Relaxed structures from a DFT study of one added water molecule (whole or as two hydroxyls) in amorphous InGaZnO4 of low density (4.75 g/cm³)

They can include metastable forms and reference structures, such as a clean host or a free molecule. Learned potentials proposed many of the starting structures, and made any amorphous part.

A periodic cell (Ga24H2In24O97Zn24), relaxed in r2SCAN:
171
Lattice="13.7735 0 0 0 13.7735 0 0 0 13.7735" pbc="T T T"
O 8.604 8.37 0.018
O 11.898 10.521 0.019
O 3.473 9.776 0.081
O 0.91 12.232 0.122
Ga 13.181 1.564 0.273
O 2.564 7.012 0.368
O 5.677 7.697 0.37
O 8.641 2.15 0.502
O 5.396 2.741 0.63
Ga 1.9 10.734 0.622
Zn 12.693 12.112 0.628
O 12.007 0.158 0.653
Ga 2.615 5.173 0.699
O 9.856 5.407 0.651
In 10.527 8.885 0.725
Ga 7.452 7.099 0.838
Zn 4.783 0.945 0.907
O 3.03 0.228 1.049
O 6.796 10.836 0.977
Zn 7.102 12.673 1.026
O 12.333 4.872 1.403
O 7.225 5.293 1.509
In 4.062 7.672 1.679
O 8.906 13.335 1.813
O 4.059 5.311 1.932
O 13.442 2.143 1.981
Zn 5.598 4.122 1.98
Ga 10.88 5.809 2.144
O 6.156 0.292 2.22
O 1.511 4.626 2.16
O 9.716 10.046 2.238
O 2.296 11.319 2.327
In 8.052 1.376 2.423
Ga 13.598 3.963 2.379
O 11.089 7.595 2.367
Zn 7.653 9.898 2.404
O 7.484 7.956 2.572
O 12.003 12.373 2.734
O 4.843 9.452 2.793
In 2.38 13.52 2.932
Zn 12.728 0.538 2.963
O 7.069 3.09 3.107
In 9.877 11.892 3.174
Zn 8.084 4.79 3.259
Ga 3.752 10.821 3.299
H 12.531 11.863 3.364
O 9.999 4.932 3.531
O 3.195 7.419 3.536
O 3.697 1.352 3.709
In 2.676 5.432 3.712
Zn 10.367 8.7 3.712
Ga 5.24 0.31 3.834
O 0.579 13.653 3.826
O 4.139 12.555 3.93
O 7.955 11.055 4.04
O 13.007 4.197 4.087
O 9.446 2.116 4.302
Ga 7.527 7.498 4.361
O 6.926 5.799 4.491
In 11.113 3.538 4.591
O 12.085 1.262 4.731
O 4.006 4.099 4.657
In 4.494 8.547 4.73
O 10.646 10.361 4.801
O 6.72 0.55 4.866
Zn 7.552 2.397 4.944
O 9.641 13.031 4.935
O 9.107 8.095 5.014
Ga 3.257 2.484 5.133
O 3.363 10.259 5.062
Zn 7.686 12.703 5.112
Ga 10.387 0.815 5.323
O 1.439 2.551 5.448
O 1.488 5.712 5.425
O 6.524 8.669 5.549
H 11.302 10.463 5.497
In 0.342 0.766 5.718
In 5.527 4.946 5.806
In 8.542 9.964 5.825
Zn 3.274 11.931 5.916
In 0.221 4.202 6.02
O 4.467 6.994 6.093
O 6.736 3.339 6.266
O 1.947 13.319 6.382
O 11.928 3.781 6.511
O 4.059 1.682 6.568
Zn 2.738 6.397 6.674
O 7.473 11.715 6.786
O 10.245 1.431 7.079
Zn 5.802 2.059 7.298
In 5.944 7.76 7.436
O 4.356 12.695 7.37
Ga 3.161 0.376 7.508
O 13.322 1.443 7.578
Ga 11.725 2.391 7.719
O 3.544 4.785 7.665
O 6.071 5.568 7.712
O 9.45 9.819 7.714
Ga 6.131 12.66 7.782
O 6.881 0.563 7.869
Zn 8.738 0.811 8.094
O 0.657 4.174 8.196
O 2.166 7.074 8.424
O 7.705 7.481 8.457
In 8.589 11.336 8.802
Zn 0.882 2.157 8.851
Ga 2.13 5.144 8.905
O 4.972 8.911 8.851
O 2.463 1.081 9.029
Ga 7.398 5.748 8.988
O 5.652 2.916 9.059
Ga 4.847 4.581 9.06
Zn 9.144 8.501 9.124
O 9.514 13.09 9.195
O 12.619 6.735 9.277
O 6.576 11.771 9.297
O 11.479 3.067 9.444
O 8.864 4.934 9.549
Zn 3.448 8.109 9.633
In 0.568 7.783 9.79
In 13.088 4.718 9.879
O 8.439 1.717 9.973
Ga 6.54 1.874 10.246
Zn 9.634 3.316 10.211
O 3.306 4.362 10.171
O 5.97 5.618 10.214
In 6.109 10.008 10.242
O 8.3 9.913 10.374
O 1.179 5.789 10.537
O 5.427 0.411 10.564
Zn 3.499 1.011 10.617
O 0.221 2.792 10.626
O 2.024 9.019 10.595
Ga 9.401 0.221 10.756
O 9.602 7.531 10.808
Zn 12.306 1.998 11.071
In 11.633 7.329 11.118
O 13.004 8.934 11.054
Zn 8.928 5.754 11.341
O 11.033 0.676 11.43
O 3.633 7.078 11.408
O 12.064 5.337 11.569
Ga 2.788 5.369 11.639
O 6.315 8.585 11.776
O 6.55 2.74 11.934
Zn 8.35 8.676 11.921
O 5.361 11.148 11.853
Ga 5.064 12.935 11.92
O 3.203 13.207 11.94
O 3.447 2.223 12.107
Zn 1.578 2.789 12.089
O 9.578 3.988 12.091
In 5.622 6.567 12.072
O 8.661 0.008 12.421
In 2.408 8.424 12.566
Ga 4.869 3.201 12.687
O 7.546 6.002 12.745
O 4.387 4.966 12.793
Ga 12.95 9.33 12.859
O 0.831 1.199 12.994
Zn 7.254 1.25 12.986
O 1.769 4.516 12.981
O 11.917 2.527 13.109
O 11.779 7.883 13.186
In 11.388 4.543 13.279
Ga 2.052 13.612 13.299
O 5.942 13.635 13.41
In 10.286 0.895 13.466
In 5.603 9.81 13.464
O 0.848 9.399 13.625
In 8.217 4.205 13.721

A periodic cell (Ga24H2In24O97Zn24), relaxed in HSE06:
171
Lattice="13.7735 0 0 0 13.7735 0 0 0 13.7735" pbc="T T T"
O 8.619 8.372 0.012
O 3.458 9.786 0.046
O 0.901 12.215 0.101
Ga 13.142 1.548 0.304
O 8.62 2.159 0.437
O 2.529 7.03 0.39
O 5.659 7.697 0.378
O 11.962 0.143 0.579
O 5.422 2.729 0.589
Ga 1.888 10.724 0.611
Zn 12.674 12.119 0.597
O 9.866 5.395 0.669
In 10.53 8.922 0.712
Ga 2.49 5.208 0.764
Ga 7.438 7.129 0.828
Zn 4.752 0.943 0.85
O 3.007 0.227 1.042
O 6.765 10.806 0.966
Zn 7.063 12.641 0.98
O 12.316 4.882 1.441
O 7.209 5.306 1.472
In 4.048 7.644 1.685
O 8.835 13.342 1.805
Zn 5.569 4.172 1.856
O 3.989 5.29 1.92
O 13.382 2.126 2.016
Ga 10.881 5.866 2.142
O 6.076 0.261 2.182
O 1.431 4.638 2.221
O 9.739 10.103 2.219
In 7.919 1.352 2.296
O 11.108 7.648 2.346
O 2.296 11.309 2.308
Ga 13.525 3.938 2.447
Zn 7.689 9.918 2.39
O 7.501 7.971 2.56
O 12.013 12.401 2.711
O 4.787 9.422 2.8
In 2.407 13.506 2.924
Zn 12.793 0.528 3.072
O 7.158 3.079 3.069
Zn 8.073 4.823 3.225
In 9.881 11.946 3.163
Ga 3.722 10.804 3.311
H 12.517 11.861 3.329
O 3.2 7.375 3.542
O 9.971 5.093 3.568
O 3.697 1.34 3.725
In 2.641 5.416 3.749
Zn 10.39 8.754 3.702
Ga 5.228 0.293 3.831
O 4.131 12.535 3.936
O 0.66 13.629 3.866
O 7.99 11.071 4.041
O 12.953 4.163 4.158
Ga 7.528 7.527 4.352
O 9.588 2.269 4.5
O 6.92 5.828 4.465
In 11.021 3.779 4.745
O 3.969 4.098 4.69
In 4.47 8.531 4.732
O 6.742 0.562 4.795
O 10.674 10.411 4.799
O 12.206 1.077 4.872
Zn 7.638 2.388 4.907
O 9.638 13.148 4.861
O 9.107 8.142 4.986
O 3.34 10.235 5.067
Zn 7.723 12.732 5.108
Ga 3.249 2.463 5.151
Ga 10.47 0.86 5.381
O 1.436 2.516 5.49
O 1.462 5.685 5.455
O 6.502 8.662 5.536
H 11.337 10.504 5.484
In 0.365 0.708 5.787
In 5.541 4.944 5.76
In 8.565 9.991 5.813
Zn 3.251 11.889 5.956
In 0.232 4.158 6.069
O 4.453 6.994 6.095
O 6.713 3.319 6.178
O 1.934 13.262 6.467
O 4.054 1.645 6.572
O 11.939 3.814 6.602
Zn 2.726 6.388 6.691
O 7.502 11.736 6.775
O 10.303 1.388 7.162
Zn 5.814 2.059 7.255
In 5.943 7.742 7.419
O 4.375 12.673 7.372
Ga 3.175 0.346 7.534
O 13.352 1.461 7.636
O 3.526 4.802 7.694
O 6.069 5.548 7.663
O 9.453 9.82 7.694
Ga 11.754 2.384 7.777
Ga 6.149 12.652 7.777
O 6.888 0.56 7.866
Zn 8.755 0.78 8.109
O 0.669 4.182 8.238
O 2.151 7.084 8.438
O 7.734 7.44 8.367
In 8.596 11.308 8.799
Zn 0.908 2.162 8.896
Ga 2.134 5.157 8.941
Ga 7.402 5.724 8.925
O 5 8.872 8.862
O 2.48 1.069 9.041
O 5.668 2.921 9.02
Ga 4.847 4.577 9.046
Zn 9.14 8.471 9.086
O 9.512 13.046 9.209
O 12.632 6.719 9.304
O 6.589 11.731 9.271
O 11.498 3.088 9.487
O 8.844 4.903 9.525
Zn 3.441 8.116 9.634
In 0.567 7.779 9.797
In 13.113 4.722 9.919
O 8.44 1.69 9.974
Ga 6.53 1.842 10.188
Zn 9.629 3.301 10.211
O 3.326 4.374 10.187
O 5.976 5.654 10.155
In 6.114 9.993 10.24
O 8.291 9.875 10.342
O 5.417 0.383 10.538
Zn 3.494 0.994 10.635
O 1.202 5.802 10.566
O 2.014 9.009 10.605
Ga 9.41 0.197 10.749
O 0.239 2.804 10.665
O 9.619 7.517 10.782
O 12.995 8.929 11.041
Zn 12.316 2.017 11.09
In 11.639 7.324 11.123
Zn 8.927 5.746 11.302
O 11.022 0.705 11.413
O 3.644 7.095 11.435
O 12.106 5.355 11.614
Ga 2.835 5.375 11.664
O 6.322 8.585 11.785
O 5.356 11.131 11.837
O 6.532 2.707 11.868
Zn 8.363 8.655 11.906
Ga 5.049 12.914 11.898
In 5.647 6.565 12.028
O 3.192 13.198 11.951
O 3.448 2.216 12.117
Zn 1.58 2.787 12.139
O 9.594 4.011 12.087
O 8.675 13.758 12.41
Ga 4.884 3.197 12.645
In 2.399 8.424 12.567
O 4.46 4.964 12.737
O 7.557 6.009 12.722
Ga 12.944 9.334 12.841
Zn 7.253 1.235 12.91
O 0.816 1.209 13.048
O 1.809 4.524 12.999
O 11.908 2.542 13.132
O 11.762 7.903 13.174
In 11.398 4.553 13.298
Ga 2.026 13.603 13.3
In 10.276 0.92 13.426
O 5.938 13.629 13.371
In 5.576 9.794 13.452
O 0.836 9.392 13.615
In 8.242 4.231 13.706
O 11.885 10.526 13.755

A periodic cell (Ga24H2In24O97Zn24), relaxed in r2SCAN:
171
Lattice="13.7735 0 0 0 13.7735 0 0 0 13.7735" pbc="T T T"
O 8.598 8.392 0.034
O 11.863 10.485 0.024
O 3.464 9.747 0.121
O 0.877 12.216 0.181
Ga 13.133 1.505 0.305
O 2.541 7 0.373
O 5.676 7.705 0.392
O 8.602 2.177 0.467
O 11.943 0.112 0.615
O 5.415 2.755 0.61
Ga 2.604 5.162 0.709
O 9.878 5.391 0.656
In 10.533 8.862 0.73
Ga 1.878 10.727 0.655
Zn 12.595 12.037 0.835
Zn 4.741 0.982 0.895
Ga 7.449 7.118 0.854
O 3.015 0.221 1.046
O 6.806 10.845 0.985
Zn 7.02 12.696 0.98
O 12.364 4.836 1.399
O 7.236 5.318 1.52
In 4.03 7.698 1.668
O 8.841 13.403 1.697
O 4.056 5.32 1.934
O 13.397 2.062 2.019
Zn 5.599 4.142 1.957
Ga 10.917 5.776 2.146
O 6.124 0.316 2.208
O 1.524 4.571 2.168
O 9.765 10.078 2.275
In 7.992 1.428 2.376
Ga 13.609 3.881 2.374
O 11.068 7.564 2.358
Zn 7.703 9.916 2.4
O 2.314 11.308 2.352
O 7.522 7.978 2.587
O 4.859 9.456 2.809
O 11.95 12.265 2.752
In 2.38 13.522 2.931
Zn 12.687 0.319 3.001
In 9.863 12.044 2.968
O 7.055 3.133 3.122
Zn 8.127 4.798 3.248
Ga 3.776 10.833 3.322
O 10.041 4.874 3.523
O 3.183 7.425 3.533
H 12.143 10.993 3.616
O 3.701 1.374 3.703
In 2.672 5.429 3.711
Zn 10.521 8.812 3.688
Ga 5.236 0.33 3.839
O 4.147 12.57 3.947
O 0.61 13.665 3.851
O 8.006 11.076 4.035
O 13.028 4.177 4.078
O 12.002 10.134 4.182
O 9.447 2.031 4.26
Ga 7.669 7.546 4.366
H 12.853 9.843 4.519
In 11.153 3.446 4.553
O 7.1 5.844 4.564
O 12.083 1.243 4.728
O 4.031 4.123 4.672
In 4.506 8.535 4.718
O 6.738 0.566 4.846
Zn 7.61 2.392 4.942
O 9.711 12.927 4.906
O 9.211 8.344 4.975
Ga 3.265 2.502 5.132
O 3.406 10.262 5.088
Zn 7.733 12.742 5.073
Ga 10.402 0.743 5.309
O 1.488 5.72 5.423
O 1.454 2.564 5.471
O 6.559 8.647 5.568
In 0.345 0.774 5.718
In 5.608 4.957 5.753
In 8.284 10.004 5.89
Zn 3.262 11.941 5.933
In 0.215 4.207 6.018
O 4.488 6.979 6.068
O 6.782 3.339 6.251
O 1.942 13.323 6.399
O 11.92 3.758 6.488
O 4.069 1.674 6.551
Zn 2.753 6.376 6.676
O 7.411 11.795 6.763
O 10.232 1.406 7.049
Zn 5.796 2.092 7.275
O 4.329 12.706 7.402
Ga 3.149 0.396 7.515
In 5.915 7.721 7.462
O 13.312 1.438 7.576
Ga 11.71 2.379 7.703
O 3.507 4.789 7.682
O 6.049 5.537 7.699
O 9.33 9.834 7.691
Ga 6.097 12.7 7.81
O 6.851 0.599 7.922
Zn 8.723 0.833 8.08
O 0.633 4.185 8.198
O 2.159 7.083 8.421
O 7.712 7.44 8.408
In 8.573 11.354 8.837
Zn 0.855 2.164 8.855
Ga 2.105 5.151 8.919
O 4.967 8.9 8.863
O 2.448 1.111 9.028
O 5.628 2.925 9.038
Ga 7.385 5.715 8.973
Ga 4.817 4.581 9.059
Zn 9.096 8.5 9.121
O 9.497 13.106 9.181
O 12.608 6.741 9.274
O 6.558 11.763 9.294
O 11.466 3.06 9.427
O 8.856 4.924 9.541
Zn 3.433 8.104 9.643
In 0.555 7.791 9.789
In 13.065 4.716 9.87
O 8.416 1.728 9.953
Ga 6.505 1.844 10.199
Zn 9.63 3.309 10.212
O 3.289 4.362 10.184
O 5.948 5.641 10.194
In 6.085 10.013 10.26
O 8.279 9.91 10.381
O 5.375 0.393 10.539
O 1.164 5.798 10.543
Zn 3.451 1.017 10.633
O 0.205 2.796 10.634
O 2.014 9.021 10.604
Ga 9.372 0.242 10.741
O 9.588 7.539 10.802
Zn 12.296 1.999 11.088
In 11.624 7.329 11.115
O 12.993 8.938 11.054
Zn 8.931 5.754 11.327
O 10.993 0.702 11.415
O 3.623 7.081 11.42
O 12.04 5.33 11.555
Ga 2.773 5.371 11.648
O 6.305 8.59 11.791
O 6.509 2.729 11.879
Zn 8.342 8.67 11.93
O 5.333 11.151 11.871
Ga 5.01 12.939 11.915
O 3.151 13.201 11.944
O 3.423 2.219 12.129
Zn 1.544 2.776 12.122
O 9.573 3.997 12.082
In 5.615 6.566 12.071
O 8.616 0.013 12.395
In 2.39 8.422 12.575
Ga 4.858 3.203 12.665
O 7.546 6.019 12.74
O 4.383 4.969 12.793
Ga 12.938 9.326 12.862
O 0.797 1.187 13.015
Zn 7.222 1.27 12.951
O 1.759 4.513 12.987
O 11.906 2.509 13.118
O 11.781 7.857 13.179
In 11.403 4.525 13.277
Ga 2 13.585 13.318
O 5.894 13.662 13.39
In 10.246 0.878 13.457
In 5.595 9.812 13.483
O 0.836 9.391 13.638
In 8.229 4.232 13.718

A periodic cell (Ga24H2In24O97Zn24), relaxed in HSE06:
171
Lattice="13.7735 0 0 0 13.7735 0 0 0 13.7735" pbc="T T T"
O 8.614 8.387 0.026
O 3.45 9.757 0.091
O 0.866 12.197 0.154
Ga 13.108 1.493 0.334
O 8.584 2.183 0.407
O 2.513 7.018 0.397
O 5.66 7.705 0.4
O 11.901 0.109 0.545
O 5.439 2.737 0.576
Ga 1.863 10.718 0.643
O 9.89 5.374 0.671
In 10.534 8.901 0.718
Zn 4.699 0.974 0.822
Ga 2.488 5.194 0.771
Ga 7.437 7.146 0.846
Zn 12.556 12.054 0.812
O 2.979 0.222 1.035
O 6.772 10.808 0.977
Zn 6.975 12.655 0.952
O 12.348 4.839 1.437
O 7.224 5.33 1.479
In 4.024 7.668 1.678
O 8.748 13.4 1.731
Zn 5.575 4.185 1.846
O 3.994 5.296 1.923
O 13.362 2.042 2.048
Ga 10.918 5.825 2.146
O 6.019 0.278 2.161
In 7.826 1.407 2.241
O 1.449 4.588 2.225
O 11.087 7.612 2.331
O 9.782 10.127 2.26
O 2.304 11.3 2.335
Ga 13.545 3.853 2.437
Zn 7.735 9.934 2.392
O 7.533 7.99 2.576
O 11.939 12.289 2.734
O 4.801 9.431 2.824
In 2.396 13.514 2.92
In 9.858 12.094 2.974
Zn 12.732 0.292 3.104
O 7.125 3.125 3.075
Zn 8.116 4.83 3.213
Ga 3.735 10.818 3.334
O 3.195 7.381 3.541
O 10.015 5.027 3.563
H 12.147 11.017 3.609
O 3.693 1.362 3.72
In 2.641 5.414 3.745
Zn 10.529 8.844 3.677
Ga 5.215 0.309 3.831
O 0.678 13.64 3.893
O 8.043 11.087 4.043
O 4.129 12.551 3.955
O 12.982 4.151 4.143
O 12.023 10.167 4.18
Ga 7.662 7.558 4.355
O 9.586 2.183 4.459
O 7.067 5.862 4.526
H 12.883 9.875 4.487
O 6.768 0.574 4.745
In 11.069 3.656 4.692
O 3.995 4.12 4.701
In 4.479 8.527 4.726
O 12.197 1.107 4.855
Zn 7.675 2.385 4.895
O 9.708 13.035 4.868
O 9.202 8.36 4.95
O 3.37 10.24 5.095
Zn 7.764 12.763 5.08
Ga 3.256 2.482 5.15
Ga 10.482 0.791 5.374
O 1.45 2.539 5.509
O 1.467 5.7 5.451
O 6.548 8.646 5.561
In 5.608 4.951 5.718
In 0.361 0.733 5.777
In 8.271 10.004 5.876
Zn 3.23 11.904 5.973
In 0.227 4.175 6.064
O 4.476 6.992 6.078
O 6.749 3.315 6.164
O 1.922 13.277 6.478
O 4.063 1.64 6.556
O 11.935 3.794 6.575
Zn 2.74 6.382 6.693
O 7.413 11.796 6.748
O 10.292 1.373 7.14
Zn 5.808 2.086 7.239
O 4.34 12.685 7.408
Ga 3.157 0.369 7.54
In 5.917 7.704 7.452
O 13.345 1.46 7.631
O 3.5 4.814 7.708
O 6.055 5.52 7.652
O 9.324 9.83 7.663
Ga 11.744 2.379 7.762
Ga 6.107 12.686 7.809
O 6.862 0.588 7.905
Zn 8.742 0.801 8.096
O 0.65 4.2 8.237
O 7.738 7.403 8.334
O 2.148 7.1 8.436
In 8.579 11.322 8.828
Zn 0.885 2.176 8.895
Ga 7.394 5.691 8.914
O 4.996 8.866 8.875
O 2.468 1.105 9.041
O 5.647 2.929 9.003
Ga 4.822 4.577 9.047
Ga 2.114 5.17 8.951
Zn 9.099 8.47 9.082
O 9.497 13.057 9.193
O 12.625 6.731 9.301
O 6.574 11.728 9.273
O 11.493 3.089 9.47
O 8.84 4.889 9.518
Zn 3.429 8.115 9.649
In 0.558 7.794 9.799
In 13.095 4.727 9.91
O 8.419 1.696 9.954
Ga 6.499 1.815 10.148
O 5.959 5.671 10.136
Zn 9.632 3.29 10.211
O 3.31 4.375 10.196
O 8.276 9.872 10.348
In 6.096 9.997 10.258
O 5.372 0.366 10.513
Zn 3.454 1.001 10.649
O 1.193 5.817 10.571
O 2.009 9.015 10.619
Ga 9.388 0.212 10.732
O 0.233 2.816 10.669
O 9.609 7.523 10.773
O 12.986 8.942 11.041
Zn 12.319 2.021 11.099
In 11.633 7.33 11.121
Zn 8.938 5.742 11.287
O 10.989 0.742 11.386
O 3.638 7.098 11.448
O 12.089 5.353 11.601
Ga 2.823 5.377 11.671
O 6.501 2.693 11.823
O 6.316 8.588 11.799
Zn 8.358 8.645 11.914
O 5.329 11.13 11.853
Ga 5 12.914 11.889
In 5.645 6.563 12.025
O 3.146 13.193 11.952
O 3.434 2.211 12.141
O 9.598 4.013 12.077
Zn 1.557 2.774 12.166
O 8.648 13.765 12.388
Ga 4.88 3.199 12.628
In 2.383 8.422 12.581
O 4.46 4.966 12.736
O 7.561 6.02 12.709
Ga 12.932 9.34 12.844
Zn 7.229 1.243 12.877
O 1.805 4.52 13.004
O 0.782 1.193 13.051
O 11.906 2.526 13.139
O 11.766 7.886 13.166
In 11.419 4.538 13.295
Ga 1.972 13.571 13.31
O 5.895 13.648 13.349
In 10.252 0.932 13.404
In 5.568 9.793 13.47
O 0.823 9.383 13.629
In 8.256 4.255 13.699
O 11.848 10.498 13.762
